Relaxed structures from a DFT study of randomly placed Re atoms on Al sites in Al6Re (Cmcm); 6.1 per 100 lattice sites, or 7% of the Al sites

They can include metastable forms, forms that only their symmetry keeps from distorting, and reference structures, such as a clean host or a free molecule. Many lattices were held, and may come from another functional. Learned potentials proposed many of the starting structures, and made any amorphous part.

A periodic cell (156 Al and 40 Re atoms), relaxed in PBEsol with the lattice free:
196
Lattice="7.5561 6.6102 -8.8192 -11.4396 3.2981 -8.9138 0.0582 13.1693 8.831" pbc="T T T"
Al -2.564 11.121 -15.632
Al -3.929 8.974 -14.234
Re -2.542 12.623 -13.377
Al -3.644 15.028 -13.353
Al -6.359 9.716 -13.338
Al -1.509 10.081 -13.271
Al -0.118 7.43 -12.374
Al -3.914 17.424 -12.428
Al -4.046 10.642 -12.159
Al -7.702 7.438 -12.076
Al 1.341 11.75 -11.228
Re -3.728 13.012 -11.159
Re -3.869 6.305 -11.083
Al -2.545 8.542 -11.117
Al 2.348 8.534 -11.085
Re -0.098 9.564 -11.063
Re -7.597 9.77 -11.08
Re -3.828 19.608 -11.142
Al -1.377 11.783 -11.044
Al -6.393 12.157 -10.988
Al -5.41 15.012 -11.036
Al -9.029 5.281 -10.903
Al -5.315 8.453 -10.905
Re -2.681 15.63 -10.867
Al 0.19 13.983 -9.994
Al -0.073 7.494 -9.675
Re -3.694 17.493 -9.581
Re -7.704 7.678 -9.276
Al -3.737 11.174 -9.293
Al -2.367 13.587 -9.037
Al -6.18 16.747 -9.02
Al -5.268 6.596 -8.864
Al -10.137 6.734 -8.854
Al 2.371 6.66 -8.875
Al 1.29 9.918 -8.9
Al -5.211 13.316 -8.889
Al 2.471 13.322 -8.919
Al -1.273 16.508 -8.892
Al -2.419 19.824 -8.937
Al 5.024 6.425 -8.834
Al -2.567 6.541 -8.846
Al -1.384 9.728 -8.782
Al -6.268 9.92 -8.831
Al -7.692 5.506 -8.12
Al -7.464 12.181 -8.052
Al -0.057 12.355 -8.068
Al -3.83 8.954 -8.023
Al 3.737 9.042 -7.991
Al -3.794 15.587 -8.027
Al -3.925 22.124 -8.021
Al -0.141 5.773 -7.903
Al -5.264 4.549 -6.768
Al -6.314 7.883 -6.828
Re -5.057 11.197 -6.784
Re -3.748 13.41 -6.756
Al -2.424 17.744 -6.798
Al -5.169 17.809 -6.761
Re -3.751 19.916 -6.755
Re -7.644 3.479 -6.691
Re -1.551 7.772 -6.695
Al 6.087 7.868 -6.705
Re -7.812 9.986 -6.714
Re 0.049 10.249 -6.668
Al 2.414 11.256 -6.731
Re 3.808 13.418 -6.662
Al -6.225 14.509 -6.738
Al -1.331 14.577 -6.663
Re 0.025 16.766 -6.715
Al -2.433 4.649 -6.636
Al 2.358 4.661 -6.635
Re -3.949 6.754 -6.573
Re 3.663 6.823 -6.633
Al -9.064 7.744 -6.584
Al 1.195 7.969 -6.608
Al -2.385 11.162 -6.603
Al 1.405 14.537 -6.604
Al -1.42 21.106 -6.644
Re 7.492 10.062 -6.505
Al 5.062 11.126 -6.414
Al -3.847 9.088 -5.482
Al -7.413 12.157 -5.403
Al -0.079 12.384 -5.407
Al -0.069 18.922 -5.417
Al -0.161 5.809 -5.314
Al -3.823 15.544 -5.336
Al -7.569 5.609 -5.249
Al 3.619 8.924 -5.242
Al 3.805 15.381 -5.15
Al -6.252 9.819 -4.631
Al -5.081 13.014 -4.553
Al -6.352 3.172 -4.486
Al -1.283 9.57 -4.544
Al 2.464 12.998 -4.457
Al 5.208 13.048 -4.453
Al -10.032 13.104 -4.531
Al -2.419 13.33 -4.458
Al -1.324 16.431 -4.49
Al -6.25 16.596 -4.524
Al 1.364 16.641 -4.481
Al -2.499 19.703 -4.484
Al -5.174 19.799 -4.494
Al -1.352 3.27 -4.438
Al 1.338 3.356 -4.37
Al 2.423 6.474 -4.365
Al -2.435 6.914 -4.376
Al -9.001 10.059 -4.442
Al 1.342 10.155 -4.393
Al 2.398 19.796 -4.432
Al -3.962 4.725 -4.265
Al -5.399 7.042 -4.316
Al 6.08 9.686 -4.349
Re 3.804 17.568 -4.053
Al -7.544 14.156 -3.86
Al -8.246 7.502 -3.658
Al -3.709 10.737 -3.589
Re 3.808 10.787 -3.589
Al 0.126 14.066 -3.566
Al -3.769 17.342 -3.592
Al 0.139 7.41 -3.344
Al 2.484 15.238 -2.462
Al -1.409 5.249 -2.408
Al 2.485 8.737 -2.371
Re -5.128 8.883 -2.363
Al -5.148 15.11 -2.385
Al -10.016 15.156 -2.404
Re -3.845 6.336 -2.308
Re -7.591 9.585 -2.335
Al -6.12 11.742 -2.335
Al -9.001 11.778 -2.263
Re -3.746 12.927 -2.289
Al 5.222 15.185 -2.281
Re -7.589 16.205 -2.307
Re 0.003 16.217 -2.272
Al 1.436 18.366 -2.304
Al -2.427 1.943 -2.182
Re -0.03 3.046 -2.19
Al -1.333 11.841 -2.239
Re 3.797 13.036 -2.229
Al -2.405 15.129 -2.213
Al -6.248 18.438 -2.219
Al -1.344 18.427 -2.174
Re 3.801 19.552 -2.22
Re -0.061 9.618 -2.15
Al 1.612 11.623 -2.079
Al 1.419 5.207 -2.042
Al -2.493 8.528 -2.002
Al -3.822 4.069 -1.211
Al 3.813 17.285 -1.229
Al -7.575 13.952 -1.134
Al -3.734 10.744 -0.957
Al 0.003 14.125 -0.909
Al -3.836 17.332 -0.892
Al -0.063 1.011 -0.718
Al -0.103 7.484 -0.645
Re 3.863 11.123 -0.33
Al -5.059 13.262 -0.083
Al 2.47 13.395 -0.059
Al -8.932 16.288 -0.068
Al -6.244 16.274 -0.068
Al 1.382 16.47 -0.074
Al -1.37 3.499 0.004
Al -2.48 6.231 -0.042
Al 2.376 6.704 -0.01
Al -6.147 9.713 -0.043
Al 1.505 9.865 -0.018
Re -1.321 9.98 -0.006
Al -2.433 13.002 -0.003
Al -1.303 16.537 -0.03
Al 6.237 16.518 -0.031
Al -3.574 8.886 0.741
Al 0.03 12.253 0.736
Al -7.455 12.305 0.773
Al -3.741 15.554 0.916
Al 3.896 15.778 0.88
Al -0.082 5.77 1.352
Al -1.387 8.004 2.057
Al 2.503 11.222 2.081
Re 3.863 13.479 2.129
Al -1.304 14.499 2.13
Re 0.07 10.177 2.158
Al -5.104 11.171 2.18
Al -2.414 11.171 2.232
Re -3.756 13.386 2.227
Al -6.211 14.466 2.171
Al 1.46 14.591 2.193
Re 0.055 16.755 2.187
Re 5.272 17.963 2.209
Al 1.352 7.948 2.282
Al 0.156 12.364 3.435
Al 3.927 15.746 3.527
Al -3.759 15.493 3.688
Al -1.294 10.032 4.399
Al -2.354 13.224 4.392
Al 2.55 13.317 4.394
Al 0.068 14.043 5.364
Al -1.365 11.824 6.517

A periodic cell (156 Al and 40 Re atoms), relaxed in PBEsol with the lattice free:
196
Lattice="3.8086 9.8877 -8.895 -3.7733 -9.8429 -8.831 -15.2317 6.603 0.0133" pbc="T T T"
Re -3.899 2.498 -16.825
Al -15.249 5.842 -16.726
Al -6.236 1.334 -15.674
Al -8.963 1.322 -15.608
Re -5.111 4.213 -15.574
Re -3.751 0.287 -15.455
Al -1.42 1.434 -15.493
Re -7.648 3.543 -15.46
Re -11.418 6.857 -15.487
Al -13.839 7.936 -15.52
Al -12.762 4.616 -15.263
Al -10.098 4.58 -15.227
Al -7.561 -0.74 -14.253
Al -11.354 9.093 -14.281
Al -3.842 2.368 -14.004
Re -11.453 2.472 -14.001
Al -7.535 5.599 -14.025
Al -15.191 5.754 -14.043
Al -1.323 -3.3 -13.259
Al -12.752 0.173 -13.259
Al -10.034 0.216 -13.262
Al -13.846 3.192 -13.251
Al -6.269 3.187 -13.279
Al -1.355 3.255 -13.346
Al -3.808 4.863 -13.269
Al -10.121 6.652 -13.283
Al -5.184 7.124 -13.283
Al -13.898 9.776 -13.311
Al -2.455 -0.08 -13.199
Al -5.128 -0.013 -13.247
Al -9.008 3.059 -13.223
Al -12.761 6.767 -13.224
Al -7.707 7.594 -12.524
Al -11.496 10.736 -12.362
Al -15.239 0.86 -12.302
Al -11.373 4.238 -12.252
Al -3.779 -2.5 -12.124
Al -7.556 0.781 -12.1
Al 0.014 0.83 -12.086
Al -6.185 5.301 -11.279
Al -1.431 5.334 -11.341
Al 1.316 5.377 -11.276
Al -8.981 5.273 -11.177
Re -3.814 6.446 -11.172
Re -3.79 -6.87 -11.065
Al -16.573 -1.331 -11.063
Al -2.398 1.944 -11.114
Al -5.139 1.957 -11.118
Re -0.038 3.168 -11.139
Re -11.391 6.448 -11.086
Al -10.03 8.601 -11.073
Re -7.616 9.616 -11.068
Re -11.375 12.918 -11.116
Al -2.418 -4.65 -11.034
Al -5.159 -4.64 -11.037
Re -7.6 -3.533 -10.966
Al -13.81 -1.311 -11.039
Al -8.928 -1.278 -11.014
Re -3.808 -0.271 -10.966
Re -11.369 -0.105 -11.017
Al -12.7 2.168 -10.968
Re -15.224 3.064 -11.041
Re -7.555 3.076 -11.035
Al -13.768 5.213 -10.993
Al -12.859 8.566 -10.968
Al -8.95 11.847 -11.031
Al -6.182 -1.364 -10.928
Al -1.341 -1.303 -10.855
Al -5.155 8.683 -10.87
Al -2.488 8.749 -10.93
Al -10.025 2.159 -10.659
Al -3.8 4.159 -10.08
Al -0.03 7.447 -10.066
Al -7.514 -5.787 -9.858
Al -7.592 7.399 -9.82
Al -11.415 10.863 -9.697
Re -3.846 10.905 -9.691
Al -11.234 -2.328 -9.615
Al -15.174 0.97 -9.642
Re -11.425 4.378 -9.455
Re 0.031 1.147 -9.324
Al -7.759 1.261 -9.167
Al -3.711 -1.998 -9.065
Al -10.08 -6.61 -8.867
Al -12.799 -0.035 -8.861
Al -2.377 0.326 -8.893
Al -6.179 3.442 -8.884
Al -1.391 3.382 -8.922
Al -8.927 3.815 -8.891
Al -9.98 6.542 -8.874
Al -5.113 6.563 -8.886
Al -2.473 6.63 -8.926
Al 2.452 6.644 -8.947
Al -12.821 6.653 -8.896
Al -8.909 9.901 -8.874
Al -1.376 9.907 -8.868
Al 1.32 9.934 -8.897
Al -6.245 9.957 -8.872
Al -13.878 10.066 -8.936
Al -5.192 13.185 -8.878
Al -10.095 13.322 -8.857
Al -5.18 -6.855 -8.812
Al -16.552 -3.403 -8.807
Al -6.188 -3.354 -8.79
Al -13.858 -3.299 -8.802
Al -1.318 -3.341 -8.821
Al -17.669 -0.125 -8.84
Re -10.047 0.007 -8.826
Al -5.294 0.15 -8.812
Al -13.797 3.389 -8.846
Al -8.883 -3.79 -8.651
Al -7.775 -1.253 -8.442
Al -3.794 -4.447 -8.334
Re -3.796 8.963 -8.151
Al -15.21 -0.987 -8.059
Al -11.348 8.929 -8.125
Al -11.283 2.366 -8.037
Al -3.85 2.498 -7.985
Al -15.284 5.665 -7.975
Al -0.036 5.8 -8.041
Al -11.433 -4.196 -7.877
Al -7.656 12.375 -7.844
Al -7.464 5.889 -7.689
Al -6.202 -5.349 -6.799
Al -9.944 -1.954 -6.85
Al -13.823 7.937 -6.793
Re -3.744 -6.343 -6.655
Re -3.7 0.144 -6.664
Re -11.414 0.197 -6.721
Al -8.974 1.341 -6.671
Al -1.31 1.32 -6.696
Al -13.808 1.374 -6.703
Re -6.052 1.633 -6.744
Re 0.031 3.551 -6.742
Al -2.422 4.62 -6.694
Re -11.392 6.833 -6.707
Al -8.963 7.951 -6.662
Al -1.45 8.013 -6.693
Al -6.099 8.089 -6.717
Re -7.634 10.133 -6.686
Al -12.783 11.258 -6.696
Al -10.013 11.334 -6.673
Al -5.14 -2.017 -6.591
Al -16.594 1.377 -6.631
Re -15.182 3.568 -6.632
Re -7.611 3.562 -6.639
Al -12.704 4.517 -6.624
Al -10.108 4.575 -6.56
Re -3.796 6.819 -6.609
Al 1.35 7.937 -6.635
Re -11.476 13.489 -6.647
Re -7.56 -3.09 -6.532
Al -12.775 -1.995 -6.53
Al -2.324 -2.002 -6.49
Al -5.168 4.626 -6.516
Al -7.444 -0.623 -5.712
Al -3.78 2.372 -5.383
Al -0.008 5.747 -5.351
Al -11.395 9.082 -5.448
Al -3.846 -4.286 -5.288
Re -11.393 2.398 -5.337
Al -15.048 5.647 -5.249
Al -7.63 5.347 -4.767
Re -9.121 3.083 -4.573
Al -5.175 0.104 -4.459
Al -2.391 0.083 -4.456
Al -6.195 3.04 -4.462
Al -1.316 3.392 -4.483
Al -12.703 6.686 -4.468
Al -13.876 9.932 -4.472
Al -1.293 -3.253 -4.431
Al -10.068 0.069 -4.435
Al -12.762 0.194 -4.386
Al -13.796 3.123 -4.44
Al -2.455 6.593 -4.394
Al -10.079 6.677 -4.447
Al -5.142 6.669 -4.401
Al -6.174 -2.759 -4.306
Re -3.689 -2.17 -4.039
Al 0.01 0.951 -3.706
Al -3.852 4.254 -3.66
Al -11.326 4.23 -3.611
Al -7.597 7.642 -3.638
Al -7.687 0.856 -3.522
Al -2.449 1.967 -2.371
Re -7.665 3.162 -2.359
Al -1.416 -1.416 -2.336
Al -13.839 5.226 -2.343
Re -3.801 -0.183 -2.205
Al -10.035 1.916 -2.222
Al -9.05 5.306 -2.231
Al -6.235 5.316 -2.208
Re -11.426 6.331 -2.22
Al -5.27 1.9 -2.098
Al -0.005 0.735 -1.035
Al -11.426 4.113 -0.924

A periodic cell (156 Al and 40 Re atoms), relaxed in PBEsol with the lattice free:
196
Lattice="3.8031 9.88 -8.8908 -3.7701 -9.8433 -8.8367 -15.22 6.6027 0.0144" pbc="T T T"
Re -3.894 2.488 -16.83
Al -15.23 5.819 -16.719
Al -6.23 1.323 -15.677
Al -8.947 1.301 -15.615
Re -5.109 4.202 -15.58
Re -3.748 0.278 -15.458
Al -1.415 1.421 -15.487
Re -7.642 3.535 -15.466
Re -11.409 6.852 -15.486
Al -13.831 7.927 -15.523
Al -12.754 4.607 -15.269
Al -10.092 4.573 -15.241
Al -7.555 -0.759 -14.255
Al -11.341 9.07 -14.253
Al -7.518 5.608 -14.052
Al -3.84 2.365 -14.012
Re -11.45 2.457 -13.991
Al -15.178 5.738 -14.034
Al -1.321 -3.297 -13.26
Al -5.119 -0.021 -13.251
Al -12.749 0.159 -13.265
Al -10.027 0.21 -13.268
Al -13.84 3.193 -13.252
Al -6.267 3.196 -13.281
Al -1.361 3.256 -13.34
Al -3.814 4.867 -13.268
Al -10.106 6.638 -13.283
Al -5.171 7.143 -13.279
Al -13.89 9.769 -13.305
Al -2.455 -0.083 -13.196
Al -9.001 3.055 -13.232
Al -12.751 6.744 -13.227
Al -7.696 7.592 -12.529
Al -11.497 10.754 -12.384
Al -15.236 0.871 -12.31
Al -11.367 4.233 -12.249
Al -3.764 -2.508 -12.128
Al -7.546 0.774 -12.118
Al 0.019 0.841 -12.109
Al -1.417 5.357 -11.361
Al -6.182 5.295 -11.284
Al 1.315 5.381 -11.287
Al -8.971 5.266 -11.177
Re -3.813 6.445 -11.175
Re -3.788 -6.874 -11.069
Al -16.558 -1.328 -11.054
Al -13.799 -1.313 -11.053
Al -2.388 1.927 -11.103
Al -5.133 1.952 -11.126
Re -0.043 3.172 -11.139
Re -11.381 6.441 -11.087
Al -10.029 8.601 -11.065
Re -7.616 9.611 -11.066
Re -11.369 12.913 -11.108
Al -2.418 -4.654 -11.038
Al -5.152 -4.646 -11.038
Re -7.598 -3.532 -10.969
Al -8.923 -1.277 -11.019
Re -3.805 -0.279 -10.968
Re -11.367 -0.105 -11.029
Al -12.692 2.167 -10.99
Re -15.212 3.069 -11.042
Re -7.552 3.068 -11.044
Al -13.768 5.232 -10.974
Al -12.849 8.561 -10.98
Al -8.94 11.853 -11.045
Al -6.175 -1.368 -10.93
Al -5.154 8.683 -10.864
Al -2.484 8.741 -10.93
Al -1.324 -1.281 -10.833
Al -10.016 2.151 -10.68
Al -3.776 4.149 -10.105
Al -0.036 7.444 -10.061
Al -7.52 -5.783 -9.859
Al -7.587 7.393 -9.823
Al -15.152 0.967 -9.653
Al -11.415 10.83 -9.724
Re -3.846 10.895 -9.691
Al -11.231 -2.326 -9.62
Re -11.419 4.375 -9.46
Re 0.025 1.118 -9.368
Al -7.75 1.253 -9.193
Al -3.718 -2.021 -9.097
Al -10.073 -6.611 -8.876
Al -12.792 -0.054 -8.863
Al -2.393 0.312 -8.885
Al -13.79 3.378 -8.852
Al -6.182 3.442 -8.893
Al -1.388 3.363 -8.92
Al -8.926 3.8 -8.892
Al -9.976 6.549 -8.875
Al -5.113 6.54 -8.886
Al -2.476 6.622 -8.93
Al 2.453 6.616 -8.939
Al -12.808 6.662 -8.891
Al -8.91 9.901 -8.877
Al -1.378 9.893 -8.867
Al 1.32 9.919 -8.886
Al -13.866 10.044 -8.937
Al -6.244 9.951 -8.874
Al -5.188 13.153 -8.872
Al -10.085 13.291 -8.852
Al -5.176 -6.837 -8.814
Al -16.534 -3.388 -8.813
Al -6.196 -3.366 -8.792
Al -1.313 -3.356 -8.824
Al -13.85 -3.239 -8.812
Al -17.658 -0.088 -8.843
Re -10.044 0.005 -8.836
Al -5.287 0.14 -8.811
Al -8.893 -3.78 -8.654
Al -7.771 -1.259 -8.455
Al -3.795 -4.417 -8.277
Re -3.796 8.955 -8.15
Al -11.284 2.353 -8.056
Al -0.037 5.777 -8.055
Al -11.342 8.958 -8.072
Al -15.215 -0.949 -8.019
Al -3.851 2.498 -7.987
Al -15.269 5.652 -8
Al -11.445 -4.204 -7.899
Al -7.649 12.359 -7.834
Al -7.469 5.881 -7.687
Al -6.202 -5.344 -6.79
Al -9.942 -1.943 -6.846
Al -13.824 7.916 -6.78
Re -3.7 0.143 -6.655
Re -11.409 0.199 -6.724
Al -8.974 1.35 -6.694
Al -1.302 1.307 -6.696
Al -13.789 1.381 -6.698
Re -6.04 1.638 -6.75
Re 0.032 3.539 -6.742
Al -2.421 4.612 -6.7
Re -11.386 6.827 -6.705
Al -1.445 8.002 -6.694
Al -6.093 8.083 -6.723
Re -7.632 10.123 -6.685
Al -12.777 11.248 -6.682
Al -10.012 11.318 -6.666
Re -3.739 -6.343 -6.648
Al -5.127 -2.028 -6.606
Al -16.568 1.371 -6.612
Re -15.171 3.566 -6.633
Re -7.607 3.557 -6.642
Al -12.7 4.512 -6.645
Al -10.106 4.565 -6.559
Re -3.793 6.81 -6.61
Al -8.963 7.942 -6.638
Al 1.344 7.923 -6.632
Re -11.467 13.475 -6.638
Re -7.558 -3.083 -6.538
Al -12.761 -1.993 -6.521
Al -2.345 -2.024 -6.518
Al -5.165 4.614 -6.507
Al -7.431 -0.61 -5.738
Al -3.775 2.364 -5.375
Al -0.017 5.733 -5.354
Al -11.396 9.053 -5.407
Al -3.833 -4.281 -5.28
Re -11.39 2.399 -5.341
Al -15.042 5.676 -5.291
Al -7.624 5.322 -4.748
Re -9.117 3.065 -4.581
Al -5.17 0.1 -4.454
Al -2.381 0.066 -4.455
Al -6.197 3.025 -4.466
Al -1.315 3.375 -4.483
Al -12.7 6.668 -4.461
Al -13.871 9.901 -4.464
Al -1.284 -3.217 -4.429
Al -10.061 0.086 -4.442
Al -12.75 0.19 -4.386
Al -13.781 3.155 -4.439
Al -10.071 6.647 -4.441
Al -2.455 6.59 -4.386
Al -5.143 6.666 -4.398
Al -6.178 -2.744 -4.317
Re -3.692 -2.172 -4.017
Al -3.852 4.25 -3.651
Al 0.013 0.912 -3.65
Al -11.306 4.213 -3.593
Al -7.6 7.633 -3.639
Al -7.673 0.85 -3.516
Al -2.454 1.977 -2.354
Re -7.662 3.162 -2.362
Al -1.409 -1.409 -2.302
Al -13.83 5.229 -2.327
Re -3.795 -0.178 -2.199
Al -10.025 1.916 -2.225
Al -9.037 5.314 -2.194
Al -6.233 5.311 -2.209
Re -11.416 6.327 -2.217
Al -5.267 1.897 -2.101
Al -0.001 0.756 -0.992
Al -11.409 4.118 -0.909

A periodic cell (156 Al and 40 Re atoms), relaxed in PBEsol with the lattice free:
196
Lattice="-11.4017 -3.3002 -8.8851 -11.4059 -3.3253 8.9002 -7.572 13.1461 -0.0162" pbc="T T T"
Al -19.044 8.752 -8.146
Al -16.557 7.872 -6.773
Al -10.02 -1.976 -6.685
Al -12.855 -1.932 -6.711
Re -11.391 0.224 -6.697
Re -15.037 3.356 -6.716
Al -12.646 4.557 -6.667
Re -13.955 0.922 -6.582
Al -16.629 1.212 -6.605
Re -18.87 6.726 -6.613
Al -17.626 4.461 -6.536
Al -19.067 9.04 -5.551
Re -15.178 -0.95 -5.414
Al -11.496 2.254 -5.253
Re -18.929 2.402 -5.289
Al -15.308 5.59 -5.348
Al -7.523 -1.043 -5.153
Al -13.838 -3.267 -4.467
Al -12.772 -0.265 -4.467
Al -17.618 -0.165 -4.524
Al -10.058 -0.114 -4.508
Al -16.548 3.224 -4.53
Al -9.012 3.535 -4.495
Al -12.749 6.193 -4.467
Al -20.334 6.901 -4.452
Al -16.512 9.66 -4.466
Al -13.744 9.791 -4.492
Al -16.597 -3.11 -4.446
Al -21.378 3.057 -4.443
Al -13.791 3.389 -4.41
Al -17.599 6.78 -4.387
Al -7.599 1.175 -3.95
Al -19.002 4.443 -3.861
Al -22.866 7.612 -3.868
Al -15.12 0.97 -3.791
Al -11.38 -2.526 -3.531
Re -11.413 4.039 -3.546
Al -15.08 7.34 -3.498
Al -19.095 -2.434 -3.448
Al -17.704 2.004 -2.502
Al -10.025 2.01 -2.455
Al -21.438 5.217 -2.495
Al -17.644 -4.68 -2.299
Al -9.025 -1.474 -2.279
Al -16.541 -1.356 -2.255
Re -11.373 -0.272 -2.285
Al -5.213 1.884 -2.264
Al -12.754 1.982 -2.331
Re -15.274 2.993 -2.3
Re -7.574 3.045 -2.271
Al -16.588 5.219 -2.317
Re -11.358 6.423 -2.267
Al -20.368 -4.669 -2.187
Re -15.273 -3.611 -2.245
Re -3.791 -0.29 -2.234
Re -18.968 -0.234 -2.215
Re -22.776 2.999 -2.22
Al -8.997 5.202 -2.179
Re -26.559 6.273 -2.184
Re -19.063 6.428 -2.216
Al -12.762 8.575 -2.192
Re -15.134 9.553 -2.243
Al -13.779 -1.435 -2.082
Al -6.221 -1.378 -2.12
Al -21.48 -1.335 -2.115
Al -13.767 5.117 -2.142
Al -24.138 5.209 -2.113
Al -6.201 5.207 -2.067
Al -17.597 8.593 -2.06
Al -9.971 8.593 -2.086
Re -20.256 8.811 -2.137
Al -20.39 1.941 -1.979
Al -7.649 0.789 -1.094
Al -19.019 4.127 -1.063
Al -15.053 0.823 -1.04
Al -22.633 7.3 -1.038
Al -11.408 4.235 -0.914
Al -7.635 7.393 -0.933
Re -11.509 -2.476 -0.843
Al -26.607 4.162 -0.789
Al -15.296 7.472 -0.83
Al -18.946 -2.326 -0.699
Al -22.618 0.955 -0.749
Al -11.485 11.022 -0.445
Al -3.87 4.549 -0.32
Al -17.517 0.058 -0.057
Al -8.93 3.27 -0.061
Al -16.546 -3.461 0.004
Al -13.886 -3.382 -0.032
Al -24.171 -3.247 0.002
Al -21.436 -3.24 0.006
Al -10.02 -0.224 0.006
Re -20.313 -0.09 -0.009
Al -25.09 0.045 -0.039
Al -2.399 0 -0.031
Re -12.723 0.104 -0.046
Re -5.25 0.193 -0.046
Al -6.282 2.995 0.006
Al -13.874 3.083 -0.032
Al -16.553 3.217 -0.039
Al -24.102 3.292 0.014
Al -21.508 3.649 0.014
Al -17.681 6.29 0.034
Al -27.893 6.526 0.031
Al -12.727 6.628 -0.039
Al -10.056 6.611 0.022
Al -25.188 6.678 0.043
Al -5.116 6.88 -0.017
Al -6.204 9.66 0.031
Al -13.897 9.8 0.014
Al -16.59 10.08 -0.016
Al -20.404 6.337 0.09
Al -8.906 9.747 0.123
Al -18.969 8.686 0.611
Al -11.37 2.301 0.681
Al -3.786 2.303 0.743
Al -15.004 -0.884 0.84
Al -19.033 2.347 0.798
Al -15.148 5.586 0.813
Al -22.662 -0.919 0.924
Al -7.429 -0.83 0.92
Al -26.472 2.325 0.944
Al -7.512 5.676 0.914
Al -18.979 -4.206 1.038
Al -11.304 8.978 0.959
Al -22.984 5.922 1.327
Al -12.611 -1.984 1.757
Al -21.349 1.417 1.972
Re -18.982 0.087 2.109
Re -3.895 0.106 2.087
Al -12.761 4.587 2.097
Al -16.576 7.897 2.125
Re -15.104 -3.038 2.21
Al -17.566 -2.066 2.207
Al -20.392 -2.036 2.232
Re -11.386 0.281 2.208
Al -13.849 1.315 2.159
Al -8.976 1.309 2.226
Al -16.623 1.403 2.181
Al -6.237 1.406 2.182
Re -15.168 3.536 2.219
Re -7.674 3.524 2.177
Al -9.967 4.718 2.199
Re -18.988 6.789 2.24
Re -11.447 6.818 2.227
Re -15.21 10.104 2.223
Al -12.816 11.075 2.226
Re -10.139 11.139 2.185
Re -22.84 3.549 2.262
Al -25.232 4.523 2.332
Re -26.605 6.712 2.253
Al -21.385 7.902 2.283
Al -13.833 7.899 2.257
Re -24.309 8.205 2.284
Al -10.006 -1.917 2.391
Al -17.66 4.492 2.385
Al -8.907 7.77 2.375
Al -20.372 4.515 2.48
Al -11.381 2.482 3.435
Al -19.019 9.067 3.408
Al -15.24 -0.784 3.5
Re -18.968 2.376 3.491
Al -15.266 5.677 3.53
Al -7.593 -0.886 3.601
Al -11.2 8.898 3.609
Al -22.718 5.11 4.316
Al -12.737 -0.117 4.436
Al -21.388 2.792 4.361
Al -16.571 3.057 4.44
Al -13.9 3.295 4.448
Al -12.706 6.493 4.444
Al -13.865 9.758 4.449
Al -16.53 -3.273 4.454
Al -13.797 -3.067 4.465
Al -10.101 0.024 4.479
Al -17.639 0.216 4.451
Al -8.923 3.415 4.468
Al -20.32 6.581 4.479
Al -17.664 6.718 4.472
Al -16.525 9.705 4.465
Al -22.772 7.643 4.88
Al -19.049 4.158 5.256
Al -11.457 4.062 5.443
Al -15.147 7.384 5.404
Al -11.347 -2.526 5.453
Al -15.174 0.711 5.624
Al -16.575 5.171 6.552
Re -11.396 -0.316 6.712
Al -12.795 1.884 6.652
Re -15.214 2.973 6.709
Al -13.821 5.206 6.692
Re -18.984 6.262 6.714
Al -20.426 8.389 6.653
Al -13.842 -1.384 6.769
Al -17.633 8.482 6.758
Al -11.371 -2.377 8.165
